Relaxed structures from a DFT study of interstitial H at the Si core of the basal 90° Shockley partial in SiC (P63mc)

They can include metastable forms and reference structures, such as a clean host or a free molecule. Learned potentials proposed many of the starting structures, and made any amorphous part.

The defect in the dipole's cell (C448HSi448, net moment 1 μB), relaxed in r2SCAN:
897
Lattice="19.5304 -20.1947 -1.4829 17.7455 20.1947 1.5496 0 0 12.3107" pbc="T T T"
C 7.015 -2.981 -0.085
Si 5.339 -2.253 -0.103
C 19.111 -17.969 -0.028
Si 20.907 -17.344 -0.031
C 15.692 -15.426 -0.007
C 20.988 -15.449 -0.008
Si 17.465 -14.803 -0.004
Si 22.779 -14.824 -0.003
C 17.501 -12.908 0.016
C 22.817 -12.918 0.023
Si 15.736 -12.279 0.018
Si 21.043 -12.285 0.022
Si 26.39 -12.31 0.045
C 10.428 -10.42 0.025
C 15.735 -10.399 0.035
C 21.052 -10.389 0.04
Si 13.961 -9.783 0.035
Si 19.271 -9.761 0.041
Si 24.621 -9.743 0.048
C 8.648 -7.955 0.005
Si 10.419 -7.36 0.038
C 31.831 -5.323 0.036
Si 6.938 -4.854 -0.033
Si 28.191 -4.57 0.033
C 33.771 -2.815 0.007
C 28.185 -2.597 -0.008
Si 32.014 -2.15 0.002
C 26.401 -10.391 0.05
C 13.939 -7.904 0.052
C 19.247 -7.864 0.059
C 24.617 -7.824 0.061
C 29.982 -7.828 0.056
Si 15.692 -7.261 0.06
Si 21.018 -7.231 0.064
Si 26.402 -7.171 0.062
C 10.411 -5.511 0.061
C 15.639 -5.377 0.083
C 20.96 -5.339 0.082
C 26.385 -5.243 0.071
Si 12.136 -4.821 0.083
Si 17.384 -4.729 0.088
Si 22.726 -4.694 0.091
C 12.081 -2.936 0.13
C 17.265 -2.836 0.11
C 22.581 -2.801 0.132
Si 15.471 -2.219 0.121
Si 20.759 -2.183 0.118
Si 26.221 -2.05 0.121
C 15.243 -0.334 0.148
C 20.55 -0.301 0.129
Si 18.749 0.325 0.123
Si 10.319 -2.409 0.155
C 25.818 -0.214 0.243
Si 13.418 0.279 0.195
Si 24.029 0.374 0.166
C 9.895 -0.575 0.45
C 8.309 -0.559 1.1
C 4.445 -2.876 1.448
Si 7.892 -2.392 1.441
C 2.94 -0.317 1.415
C 29.652 -0.194 1.361
Si 4.765 0.294 1.366
C 4.942 2.186 1.431
Si 6.78 2.77 1.438
Si 18.25 -17.333 1.514
C 23.66 -15.468 1.532
C 18.332 -15.441 1.532
Si 14.833 -14.78 1.535
Si 20.113 -14.811 1.535
Si 7.768 -7.353 1.538
C 7.781 -5.497 1.521
C 31.016 -2.761 1.538
Si 2.724 -2.213 1.453
Si 34.693 -2.185 1.537
Si 29.223 -2.042 1.515
C 34.898 -0.292 1.506
Si 36.697 0.334 1.51
Si 31.43 0.383 1.457
C 31.593 2.273 1.513
Si 33.365 2.88 1.523
Si 28.166 3.015 1.533
C 6.821 4.679 1.494
C 28.178 4.865 1.548
Si 29.948 5.445 1.547
Si 10.434 10.438 1.545
C 15.806 12.308 1.531
C 21.103 12.282 1.533
Si 17.591 12.931 1.528
Si 22.874 12.885 1.535
Si 12.252 12.971 1.532
C 17.654 14.823 1.508
C 22.913 14.762 1.511
Si 14.118 15.483 1.51
Si 19.444 15.452 1.502
C 19.567 17.349 1.472
Si 17.826 17.996 1.476
C 14.857 -12.897 1.553
C 20.153 -12.912 1.556
C 25.49 -12.941 1.577
Si 13.091 -12.277 1.555
Si 18.383 -12.284 1.558
Si 23.714 -12.292 1.567
C 13.087 -10.41 1.57
C 18.388 -10.394 1.576
C 23.727 -10.384 1.582
Si 11.312 -9.811 1.567
Si 16.612 -9.767 1.577
Si 21.942 -9.752 1.582
Si 27.293 -9.742 1.593
C 11.3 -7.949 1.577
C 16.585 -7.877 1.596
C 21.927 -7.847 1.599
C 27.299 -7.811 1.598
Si 13.051 -7.302 1.592
Si 18.348 -7.244 1.601
Si 23.706 -7.205 1.604
Si 29.086 -7.166 1.59
C 13.016 -5.427 1.618
C 18.288 -5.356 1.622
C 23.663 -5.305 1.62
C 29.099 -5.231 1.577
Si 9.543 -4.92 1.601
Si 14.747 -4.754 1.627
Si 20.044 -4.714 1.627
Si 30.937 -4.659 1.567
Si 25.445 -4.637 1.624
C 10.507 2.086 1.647
C 15.929 2.203 1.646
C 21.239 2.232 1.636
C 26.428 2.386 1.627
Si 12.299 2.77 1.645
Si 17.691 2.839 1.635
Si 22.981 2.877 1.634
C 12.234 4.673 1.602
C 17.609 4.727 1.607
C 22.917 4.761 1.605
Si 8.627 5.29 1.56
Si 14.018 5.332 1.601
Si 19.374 5.367 1.603
Si 24.662 5.427 1.594
C 8.637 7.223 1.554
C 13.991 7.24 1.577
C 19.337 7.259 1.581
C 24.641 7.298 1.577
C 29.954 7.316 1.563
Si 12.205 7.865 1.569
Si 17.558 7.88 1.576
Si 22.869 7.893 1.577
Si 28.179 7.916 1.566
C 12.21 9.778 1.551
C 17.552 9.771 1.556
C 22.857 9.765 1.561
Si 15.779 10.407 1.551
Si 21.091 10.396 1.555
Si 26.397 10.376 1.566
C 9.558 -3.089 1.665
C 14.644 -2.861 1.658
C 19.914 -2.822 1.651
C 25.348 -2.74 1.651
Si 12.861 -2.261 1.679
Si 18.108 -2.201 1.651
Si 23.476 -2.148 1.659
C 17.902 -0.316 1.663
C 23.2 -0.275 1.694
Si 16.092 0.31 1.678
Si 21.402 0.341 1.666
C 12.57 -0.378 1.761
Si 26.632 0.536 1.83
Si 10.7 0.185 1.89
Si 7.494 0.207 2.748
C 5.624 -0.359 2.876
Si 28.832 0.541 2.858
C 19.111 -17.969 3.049
Si 20.907 -17.344 3.046
Si 6.938 -4.854 3.045
C 7.015 -2.981 2.993
Si 5.339 -2.254 2.975
C 32.254 -0.264 3.009
Si 2.083 0.322 2.963
Si 34.049 0.348 3.04
C 7.686 2.107 2.968
C 2.247 2.215 2.985
Si 4.06 2.828 2.978
Si 5.932 5.336 3.034
C 20.296 14.806 3.045
Si 22.076 15.421 3.041
Si 16.791 15.465 3.044
C 16.915 17.362 3.022
C 15.692 -15.426 3.071
C 20.988 -15.449 3.07
Si 17.464 -14.803 3.074
Si 22.779 -14.824 3.075
C 17.5 -12.909 3.093
C 22.817 -12.918 3.1
Si 15.736 -12.279 3.095
Si 21.043 -12.285 3.099
Si 26.39 -12.31 3.123
C 10.428 -10.421 3.103
C 15.735 -10.399 3.112
C 21.053 -10.389 3.117
C 26.401 -10.39 3.128
Si 13.961 -9.783 3.113
Si 19.271 -9.76 3.119
Si 24.62 -9.743 3.126
C 8.648 -7.955 3.083
C 13.939 -7.904 3.129
C 19.248 -7.863 3.137
C 24.617 -7.825 3.139
C 29.977 -7.822 3.129
Si 10.419 -7.36 3.115
Si 15.692 -7.262 3.138
Si 21.02 -7.229 3.141
Si 26.401 -7.171 3.141
C 10.411 -5.511 3.139
C 31.823 -5.318 3.108
Si 28.185 -4.568 3.116
C 33.752 -2.812 3.077
C 28.175 -2.596 3.087
Si 31.983 -2.148 3.066
C 34.212 2.239 3.059
C 29.009 2.392 3.055
Si 9.543 2.694 3.138
Si 30.768 2.938 3.058
C 9.527 4.628 3.117
C 14.931 4.711 3.146
C 20.27 4.739 3.145
C 25.543 4.827 3.134
C 30.813 4.813 3.081
Si 11.319 5.298 3.131
Si 16.705 5.355 3.141
Si 22.027 5.382 3.14
Si 27.3 5.46 3.097
C 11.31 7.222 3.109
C 16.67 7.252 3.118
C 21.994 7.267 3.119
C 27.294 7.322 3.104
Si 9.531 7.868 3.094
Si 14.884 7.873 3.113
Si 20.219 7.884 3.116
Si 25.519 7.908 3.113
C 9.538 9.791 3.083
C 14.885 9.771 3.093
C 20.209 9.767 3.097
C 25.511 9.77 3.106
Si 13.109 10.416 3.087
Si 18.441 10.403 3.091
Si 23.739 10.384 3.098
C 13.134 12.326 3.072
C 18.463 12.298 3.07
C 23.741 12.257 3.079
Si 14.928 12.943 3.068
Si 20.239 12.917 3.068
C 14.989 14.838 3.051
C 15.639 -5.378 3.161
C 20.963 -5.337 3.16
C 26.385 -5.249 3.153
Si 12.136 -4.822 3.161
Si 17.384 -4.729 3.165
Si 22.732 -4.689 3.165
C 12.081 -2.936 3.208
C 17.262 -2.837 3.187
C 22.61 -2.797 3.189
Si 10.319 -2.409 3.232
Si 15.469 -2.219 3.198
Si 20.778 -2.184 3.186
Si 26.22 -2.064 3.196
C 15.242 -0.334 3.225
C 20.556 -0.302 3.2
Si 18.753 0.324 3.196
Si 24.033 0.37 3.245
C 13.239 2.171 3.196
C 18.595 2.216 3.176
C 23.859 2.26 3.177
Si 15.011 2.819 3.18
Si 20.348 2.853 3.17
Si 25.568 2.963 3.165
C 25.821 -0.219 3.332
Si 13.418 0.279 3.273
C 9.895 -0.575 3.528
C 8.309 -0.559 4.178
C 29.63 -0.19 4.439
Si 4.765 0.294 4.444
C 4.445 -2.876 4.526
Si 7.892 -2.392 4.519
Si 2.724 -2.213 4.53
C 2.94 -0.317 4.492
Si 31.419 0.384 4.534
C 4.942 2.186 4.508
Si 6.78 2.77 4.516
C 19.569 17.349 4.549
C 18.02 19.892 4.529
Si 18.251 -17.333 4.591
C 23.66 -15.468 4.61
C 18.332 -15.441 4.609
Si 14.833 -14.781 4.613
Si 20.113 -14.811 4.612
C 14.857 -12.897 4.631
C 20.153 -12.912 4.634
Si 13.09 -12.278 4.633
Si 18.383 -12.284 4.636
Si 23.714 -12.292 4.645
C 13.087 -10.41 4.648
Si 11.312 -9.812 4.645
Si 7.768 -7.353 4.615
C 7.781 -5.497 4.598
Si 30.936 -4.658 4.643
C 31.014 -2.759 4.617
Si 34.693 -2.185 4.606
Si 29.219 -2.041 4.591
C 34.896 -0.291 4.58
Si 36.696 0.334 4.586
C 31.591 2.273 4.591
Si 33.363 2.88 4.6
Si 28.166 3.01 4.614
C 6.821 4.679 4.572
C 28.178 4.862 4.627
Si 8.627 5.289 4.638
Si 29.947 5.444 4.625
C 8.637 7.222 4.632
C 29.954 7.315 4.641
Si 12.204 7.865 4.646
Si 28.179 7.915 4.644
C 12.208 9.778 4.628
C 17.553 9.77 4.634
C 22.857 9.765 4.639
Si 10.432 10.441 4.621
Si 15.78 10.406 4.628
Si 21.091 10.396 4.632
Si 26.397 10.376 4.643
C 15.807 12.307 4.608
C 21.103 12.282 4.611
Si 17.591 12.93 4.605
Si 22.874 12.885 4.612
Si 12.249 12.975 4.607
C 17.656 14.822 4.585
C 22.913 14.762 4.589
Si 14.112 15.485 4.584
Si 19.445 15.451 4.579
Si 17.828 17.996 4.552
C 25.49 -12.941 4.654
C 18.388 -10.394 4.653
C 23.726 -10.385 4.66
Si 16.612 -9.767 4.655
Si 21.942 -9.753 4.66
Si 27.293 -9.742 4.671
C 11.301 -7.949 4.655
C 16.585 -7.877 4.673
C 21.927 -7.848 4.677
C 27.299 -7.811 4.677
Si 13.051 -7.302 4.67
Si 18.348 -7.244 4.678
Si 23.706 -7.206 4.681
Si 29.086 -7.167 4.667
C 13.016 -5.427 4.696
C 18.288 -5.356 4.699
C 23.663 -5.305 4.699
C 29.099 -5.231 4.657
Si 9.543 -4.92 4.679
Si 14.747 -4.754 4.704
Si 20.044 -4.714 4.702
Si 25.445 -4.638 4.701
C 9.558 -3.089 4.743
C 14.644 -2.861 4.735
C 19.914 -2.821 4.718
C 25.346 -2.742 4.737
Si 18.108 -2.201 4.723
Si 23.474 -2.148 4.728
C 17.902 -0.316 4.736
Si 21.397 0.341 4.74
C 10.507 2.086 4.724
C 15.929 2.203 4.723
C 21.238 2.232 4.713
C 26.427 2.383 4.708
Si 12.299 2.77 4.723
Si 17.691 2.839 4.71
Si 22.979 2.878 4.709
C 12.234 4.673 4.68
C 17.609 4.727 4.684
C 22.916 4.761 4.682
Si 14.017 5.332 4.678
Si 19.374 5.367 4.679
Si 24.662 5.426 4.671
C 13.991 7.24 4.655
C 19.337 7.259 4.657
C 24.641 7.297 4.655
Si 17.558 7.88 4.654
Si 22.869 7.893 4.654
Si 12.862 -2.261 4.757
C 12.57 -0.378 4.839
C 23.19 -0.276 4.769
Si 16.092 0.31 4.753
Si 26.616 0.533 4.92
Si 10.7 0.185 4.968
Si 7.494 0.207 5.825
C 5.624 -0.359 5.954
Si 2.082 0.322 6.04
Si 28.818 0.537 5.957
C 7.686 2.107 6.045
C 19.111 -17.969 6.127
Si 20.907 -17.344 6.124
C 15.692 -15.426 6.148
C 20.988 -15.449 6.147
Si 6.938 -4.854 6.122
C 7.015 -2.981 6.071
C 33.771 -2.815 6.146
Si 5.339 -2.254 6.053
Si 32.013 -2.15 6.129
C 32.255 -0.263 6.082
Si 34.049 0.349 6.115
C 2.247 2.215 6.063
C 34.213 2.239 6.136
C 29.008 2.389 6.136
Si 4.06 2.828 6.056
Si 30.767 2.936 6.137
Si 5.932 5.336 6.112
C 13.135 12.326 6.146
C 18.463 12.298 6.148
Si 14.928 12.943 6.143
Si 20.239 12.917 6.146
C 14.989 14.838 6.123
C 20.296 14.806 6.123
Si 22.076 15.421 6.119
Si 16.791 15.465 6.119
C 16.915 17.362 6.093
Si 17.465 -14.803 6.152
Si 22.779 -14.824 6.153
C 17.5 -12.909 6.171
C 22.817 -12.918 6.178
Si 15.736 -12.28 6.173
Si 21.043 -12.285 6.177
Si 26.39 -12.311 6.201
C 10.428 -10.421 6.181
C 15.735 -10.399 6.19
C 21.052 -10.389 6.195
C 26.401 -10.391 6.206
Si 13.961 -9.783 6.19
Si 19.271 -9.761 6.196
Si 24.621 -9.743 6.203
C 8.648 -7.955 6.16
C 13.939 -7.904 6.207
C 19.247 -7.864 6.214
C 24.617 -7.824 6.218
C 29.982 -7.83 6.202
Si 10.419 -7.36 6.193
Si 15.692 -7.261 6.215
Si 21.018 -7.231 6.218
Si 26.402 -7.171 6.22
C 10.411 -5.511 6.216
C 15.639 -5.377 6.238
C 20.96 -5.339 6.238
C 31.831 -5.324 6.178
C 26.384 -5.243 6.235
Si 12.136 -4.821 6.239
Si 17.384 -4.728 6.242
Si 22.726 -4.693 6.24
Si 28.191 -4.57 6.198
C 22.582 -2.799 6.25
C 28.186 -2.596 6.185
Si 9.543 2.694 6.216
Si 20.343 2.856 6.245
Si 25.565 2.963 6.244
C 9.527 4.628 6.195
C 14.931 4.711 6.223
C 20.269 4.74 6.221
C 25.542 4.827 6.212
C 30.813 4.811 6.16
Si 11.319 5.298 6.209
Si 16.705 5.354 6.218
Si 22.025 5.384 6.215
Si 27.3 5.458 6.175
C 11.31 7.222 6.187
C 16.67 7.252 6.196
C 21.993 7.269 6.196
C 27.294 7.32 6.182
Si 9.531 7.868 6.171
Si 14.885 7.873 6.19
Si 20.219 7.884 6.193
Si 25.519 7.908 6.19
C 9.538 9.791 6.159
C 14.885 9.771 6.17
C 20.209 9.767 6.174
C 25.511 9.769 6.183
Si 13.109 10.415 6.163
Si 18.441 10.403 6.169
Si 23.739 10.383 6.175
C 23.741 12.257 6.156
C 12.081 -2.936 6.286
C 17.265 -2.836 6.263
Si 10.319 -2.409 6.31
Si 15.471 -2.219 6.275
Si 20.76 -2.182 6.255
Si 26.216 -2.054 6.273
C 15.243 -0.334 6.302
C 20.547 -0.301 6.274
Si 18.747 0.325 6.272
Si 24.012 0.373 6.317
C 13.239 2.171 6.274
C 18.592 2.217 6.252
C 23.854 2.263 6.255
Si 15.012 2.819 6.257
C 25.788 -0.222 6.408
Si 13.419 0.279 6.35
C 9.895 -0.575 6.606
C 8.31 -0.559 7.256
C 29.651 -0.192 7.527
Si 4.764 0.294 7.521
C 4.445 -2.876 7.604
Si 7.892 -2.392 7.597
Si 2.723 -2.213 7.608
Si 29.334 -2.05 7.628
C 2.939 -0.317 7.57
Si 31.431 0.387 7.616
C 4.942 2.186 7.586
Si 6.779 2.77 7.594
C 6.821 4.679 7.649
C 19.567 17.349 7.626
Si 17.826 17.996 7.628
C 18.019 19.892 7.605
Si 18.252 -17.333 7.669
C 23.66 -15.468 7.688
C 18.333 -15.441 7.687
Si 14.833 -14.782 7.691
Si 20.113 -14.811 7.69
C 14.857 -12.898 7.709
C 20.153 -12.912 7.712
C 25.49 -12.941 7.732
Si 13.09 -12.277 7.71
Si 18.383 -12.284 7.713
Si 23.714 -12.291 7.723
C 13.087 -10.41 7.725
C 18.388 -10.394 7.731
C 23.727 -10.384 7.738
Si 11.312 -9.811 7.722
Si 16.611 -9.767 7.732
Si 21.942 -9.753 7.738
Si 27.294 -9.743 7.748
C 11.301 -7.949 7.732
Si 7.768 -7.353 7.693
Si 13.051 -7.301 7.747
Si 29.095 -7.179 7.738
C 7.781 -5.497 7.676
C 29.12 -5.256 7.723
Si 30.957 -4.669 7.714
C 31.08 -2.772 7.672
Si 34.694 -2.185 7.684
C 34.897 -0.291 7.657
Si 36.696 0.334 7.663
C 31.595 2.273 7.669
Si 33.366 2.88 7.678
Si 28.164 3.006 7.693
C 28.176 4.859 7.706
Si 8.627 5.29 7.716
Si 24.661 5.428 7.748
Si 29.947 5.442 7.703
C 8.637 7.223 7.709
C 13.992 7.24 7.732
C 19.338 7.259 7.735
C 24.641 7.298 7.732
C 29.953 7.314 7.719
Si 12.205 7.864 7.724
Si 17.558 7.88 7.731
Si 22.868 7.893 7.732
Si 28.179 7.915 7.722
C 12.21 9.777 7.705
C 17.552 9.771 7.711
C 22.857 9.765 7.717
Si 10.434 10.437 7.696
Si 15.779 10.407 7.705
Si 21.09 10.396 7.71
Si 26.397 10.376 7.721
C 15.806 12.308 7.685
C 21.103 12.282 7.689
Si 17.591 12.931 7.683
Si 22.874 12.885 7.69
Si 12.253 12.97 7.681
C 17.654 14.823 7.662
C 22.913 14.762 7.667
Si 14.118 15.483 7.657
Si 19.444 15.452 7.657
C 16.585 -7.877 7.751
C 21.926 -7.849 7.755
C 27.302 -7.811 7.754
Si 18.347 -7.244 7.756
Si 23.703 -7.208 7.759
C 13.016 -5.427 7.773
C 18.287 -5.356 7.777
C 23.657 -5.308 7.778
Si 9.543 -4.92 7.756
Si 14.747 -4.754 7.782
Si 20.043 -4.713 7.78
Si 25.436 -4.649 7.781
C 9.558 -3.089 7.82
C 14.645 -2.861 7.813
C 19.915 -2.82 7.798
C 25.277 -2.747 7.781
Si 12.862 -2.261 7.834
Si 18.107 -2.2 7.802
Si 23.394 -2.14 7.786
C 17.902 -0.315 7.815
C 23.165 -0.266 7.844
Si 16.092 0.31 7.832
Si 21.377 0.348 7.815
C 10.507 2.086 7.802
C 15.928 2.203 7.8
C 21.231 2.236 7.789
C 26.424 2.38 7.785
Si 12.299 2.77 7.8
Si 17.69 2.84 7.788
Si 22.97 2.887 7.783
C 12.234 4.673 7.757
C 17.609 4.728 7.762
C 22.913 4.766 7.758
Si 14.018 5.332 7.756
Si 19.374 5.367 7.757
C 12.571 -0.378 7.916
Si 10.701 0.185 8.045
Si 26.619 0.525 7.964
Si 7.494 0.207 8.903
C 5.624 -0.359 9.031
Si 28.817 0.523 9.048
C 7.015 -2.981 9.149
Si 5.338 -2.253 9.13
Si 2.082 0.322 9.118
C 7.686 2.107 9.123
C 2.247 2.215 9.14
Si 4.06 2.828 9.133
C 19.112 -17.969 9.205
Si 20.907 -17.344 9.202
C 15.693 -15.426 9.226
C 20.988 -15.449 9.225
Si 17.465 -14.802 9.229
Si 22.779 -14.824 9.23
C 17.501 -12.908 9.249
C 8.648 -7.955 9.238
Si 6.938 -4.854 9.2
C 33.771 -2.815 9.232
C 28.503 -2.693 9.225
H 27.525 -2.147 9.205
Si 32.014 -2.15 9.221
C 32.264 -0.264 9.163
Si 34.055 0.349 9.194
C 34.215 2.239 9.214
C 29.008 2.381 9.213
Si 30.767 2.933 9.214
C 30.812 4.809 9.237
Si 5.932 5.335 9.19
Si 9.532 7.868 9.249
C 9.539 9.791 9.237
C 14.885 9.772 9.248
Si 13.109 10.415 9.241
Si 18.44 10.403 9.247
C 13.134 12.326 9.224
C 18.462 12.299 9.225
C 23.741 12.257 9.234
Si 14.928 12.943 9.221
Si 20.238 12.918 9.223
C 14.989 14.839 9.202
C 20.296 14.806 9.201
Si 22.076 15.421 9.196
Si 16.791 15.465 9.197
C 16.915 17.362 9.173
C 22.817 -12.918 9.256
Si 15.736 -12.279 9.25
Si 21.042 -12.285 9.255
Si 26.391 -12.311 9.278
C 10.428 -10.42 9.258
C 15.735 -10.399 9.267
C 21.052 -10.389 9.273
C 26.401 -10.391 9.284
Si 13.961 -9.783 9.268
Si 19.27 -9.761 9.274
Si 24.622 -9.742 9.281
C 13.939 -7.904 9.284
C 19.247 -7.864 9.292
C 24.621 -7.819 9.295
C 29.982 -7.828 9.284
Si 10.42 -7.36 9.27
Si 15.692 -7.261 9.293
Si 21.017 -7.231 9.296
Si 26.408 -7.168 9.296
C 10.412 -5.511 9.294
C 15.639 -5.377 9.316
C 20.958 -5.339 9.315
C 31.832 -5.321 9.263
C 26.401 -5.223 9.308
Si 12.137 -4.821 9.316
Si 17.384 -4.728 9.32
Si 22.723 -4.694 9.321
Si 28.241 -4.613 9.268
C 17.266 -2.835 9.342
C 22.584 -2.796 9.346
Si 20.756 -2.18 9.342
C 18.591 2.218 9.331
C 23.841 2.281 9.33
Si 9.543 2.694 9.293
Si 15.012 2.819 9.335
Si 20.342 2.857 9.326
Si 25.563 2.965 9.32
C 9.527 4.629 9.273
C 14.931 4.711 9.301
C 20.268 4.741 9.301
C 25.54 4.827 9.288
Si 11.319 5.298 9.287
Si 16.705 5.354 9.296
Si 22.025 5.385 9.295
Si 27.299 5.459 9.252
C 11.311 7.222 9.264
C 16.67 7.252 9.273
C 21.993 7.269 9.274
C 27.293 7.321 9.259
Si 14.885 7.873 9.268
Si 20.218 7.884 9.271
Si 25.519 7.908 9.268
C 20.208 9.767 9.252
C 25.511 9.77 9.261
Si 23.739 10.384 9.253
C 12.081 -2.936 9.363
Si 10.319 -2.409 9.388
Si 15.471 -2.219 9.354
Si 25.691 -1.956 9.364
C 15.244 -0.334 9.381
C 20.546 -0.298 9.357
Si 13.419 0.279 9.428
Si 18.746 0.327 9.353
Si 23.967 0.409 9.396
C 13.239 2.171 9.352
C 25.751 -0.168 9.483
C 9.895 -0.574 9.683
C 8.31 -0.559 10.333
C 2.939 -0.317 10.648
C 29.667 -0.196 10.609
Si 4.764 0.294 10.599
Si 18.252 -17.332 10.747
C 4.444 -2.876 10.681
Si 7.892 -2.392 10.674
Si 2.723 -2.213 10.686
C 34.899 -0.292 10.737
Si 36.697 0.334 10.742
Si 31.44 0.385 10.695
C 4.942 2.186 10.664
C 31.596 2.273 10.747
Si 6.779 2.77 10.671
C 6.822 4.679 10.727
C 17.654 14.823 10.74
C 22.912 14.762 10.744
Si 14.119 15.483 10.739
Si 19.444 15.452 10.735
C 19.567 17.349 10.704
Si 17.826 17.996 10.707
C 18.019 19.892 10.683
C 23.66 -15.468 10.765
C 18.333 -15.44 10.765
Si 14.834 -14.78 10.768
Si 20.113 -14.811 10.768
C 14.858 -12.897 10.786
C 20.153 -12.912 10.789
C 25.49 -12.941 10.81
Si 13.091 -12.277 10.788
Si 18.383 -12.284 10.791
Si 23.714 -12.291 10.8
C 13.087 -10.41 10.803
C 18.388 -10.394 10.809
C 23.727 -10.383 10.815
Si 11.312 -9.811 10.8
Si 16.611 -9.767 10.81
Si 21.942 -9.753 10.815
Si 27.294 -9.743 10.826
C 11.301 -7.949 10.81
C 16.585 -7.877 10.829
C 21.926 -7.849 10.832
C 27.302 -7.81 10.832
Si 7.768 -7.353 10.771
Si 13.051 -7.301 10.825
Si 18.347 -7.244 10.834
Si 23.704 -7.208 10.837
Si 29.094 -7.177 10.827
C 7.781 -5.497 10.753
C 29.119 -5.251 10.819
Si 9.543 -4.92 10.834
Si 30.956 -4.668 10.806
C 31.075 -2.771 10.789
Si 34.695 -2.185 10.768
Si 29.328 -2.045 10.787
Si 33.367 2.881 10.756
Si 28.165 3.012 10.767
C 12.234 4.673 10.835
C 17.609 4.728 10.84
C 22.914 4.766 10.839
C 28.178 4.863 10.781
Si 8.627 5.29 10.793
Si 14.018 5.332 10.834
Si 19.374 5.367 10.836
Si 24.661 5.428 10.827
Si 29.948 5.444 10.78
C 8.637 7.223 10.787
C 13.992 7.24 10.81
C 19.337 7.259 10.814
C 24.641 7.298 10.81
C 29.954 7.315 10.796
Si 12.205 7.865 10.801
Si 17.558 7.88 10.809
Si 22.868 7.893 10.81
Si 28.179 7.916 10.799
C 12.21 9.777 10.783
C 17.552 9.771 10.789
C 22.857 9.765 10.794
Si 10.435 10.438 10.776
Si 15.779 10.407 10.783
Si 21.09 10.396 10.788
Si 26.397 10.376 10.799
C 15.806 12.309 10.764
C 21.103 12.282 10.767
Si 17.59 12.931 10.761
Si 22.874 12.885 10.768
Si 12.253 12.971 10.762
C 13.016 -5.427 10.851
C 18.287 -5.356 10.855
C 23.658 -5.308 10.852
Si 14.747 -4.754 10.86
Si 20.043 -4.714 10.86
Si 25.437 -4.649 10.856
C 9.558 -3.089 10.898
C 14.645 -2.861 10.891
C 19.914 -2.82 10.882
C 25.273 -2.749 10.929
Si 12.862 -2.261 10.912
Si 18.107 -2.2 10.883
Si 23.392 -2.14 10.915
C 17.902 -0.315 10.896
C 23.172 -0.267 10.932
Si 16.092 0.31 10.911
Si 21.381 0.348 10.904
C 10.507 2.086 10.88
C 15.928 2.203 10.879
C 21.232 2.236 10.87
C 26.424 2.389 10.858
Si 12.299 2.77 10.878
Si 17.69 2.84 10.868
Si 22.972 2.887 10.871
C 12.571 -0.378 10.994
Si 10.701 0.185 11.123
Si 26.64 0.542 11.057
Si 7.494 0.207 11.981
C 5.624 -0.359 12.109
Si 28.837 0.539 12.106
C 32.268 -0.265 12.244
Si 2.082 0.322 12.196
C 7.686 2.107 12.201
C 2.247 2.215 12.218
Si 4.06 2.828 12.211
Si 34.056 0.349 12.274
C 34.215 2.24 12.293
C 29.011 2.393 12.288
Si 30.77 2.938 12.291
C 30.814 4.813 12.314
Si 5.932 5.336 12.267
Si 27.3 5.46 12.329
C 11.311 7.222 12.342
C 27.294 7.322 12.336
Si 9.532 7.868 12.327
Si 14.885 7.873 12.346
Si 20.219 7.884 12.349
Si 25.519 7.908 12.346
C 9.539 9.792 12.316
C 14.885 9.772 12.326
C 20.208 9.767 12.33
C 25.511 9.77 12.339
Si 13.109 10.415 12.32
Si 18.44 10.403 12.324
Si 23.739 10.384 12.331
C 13.134 12.327 12.304
C 18.462 12.299 12.303
C 23.741 12.257 12.312
Si 14.928 12.943 12.3
Si 20.238 12.918 12.301
C 14.989 14.839 12.282
C 20.296 14.806 12.278
Si 22.076 15.421 12.274
Si 16.792 15.465 12.277
C 16.916 17.362 12.253
C 13.239 2.171 12.429
C 18.593 2.217 12.41
C 23.857 2.263 12.408
Si 9.543 2.694 12.371
Si 15.012 2.819 12.413
Si 20.345 2.855 12.406
Si 25.567 2.965 12.397
C 9.527 4.629 12.35
C 14.931 4.711 12.379
C 20.269 4.74 12.379
C 25.542 4.829 12.366
Si 11.319 5.298 12.364
Si 16.705 5.355 12.374
Si 22.026 5.384 12.375
C 16.67 7.252 12.351
C 21.993 7.269 12.353
C 18.019 19.892 13.762
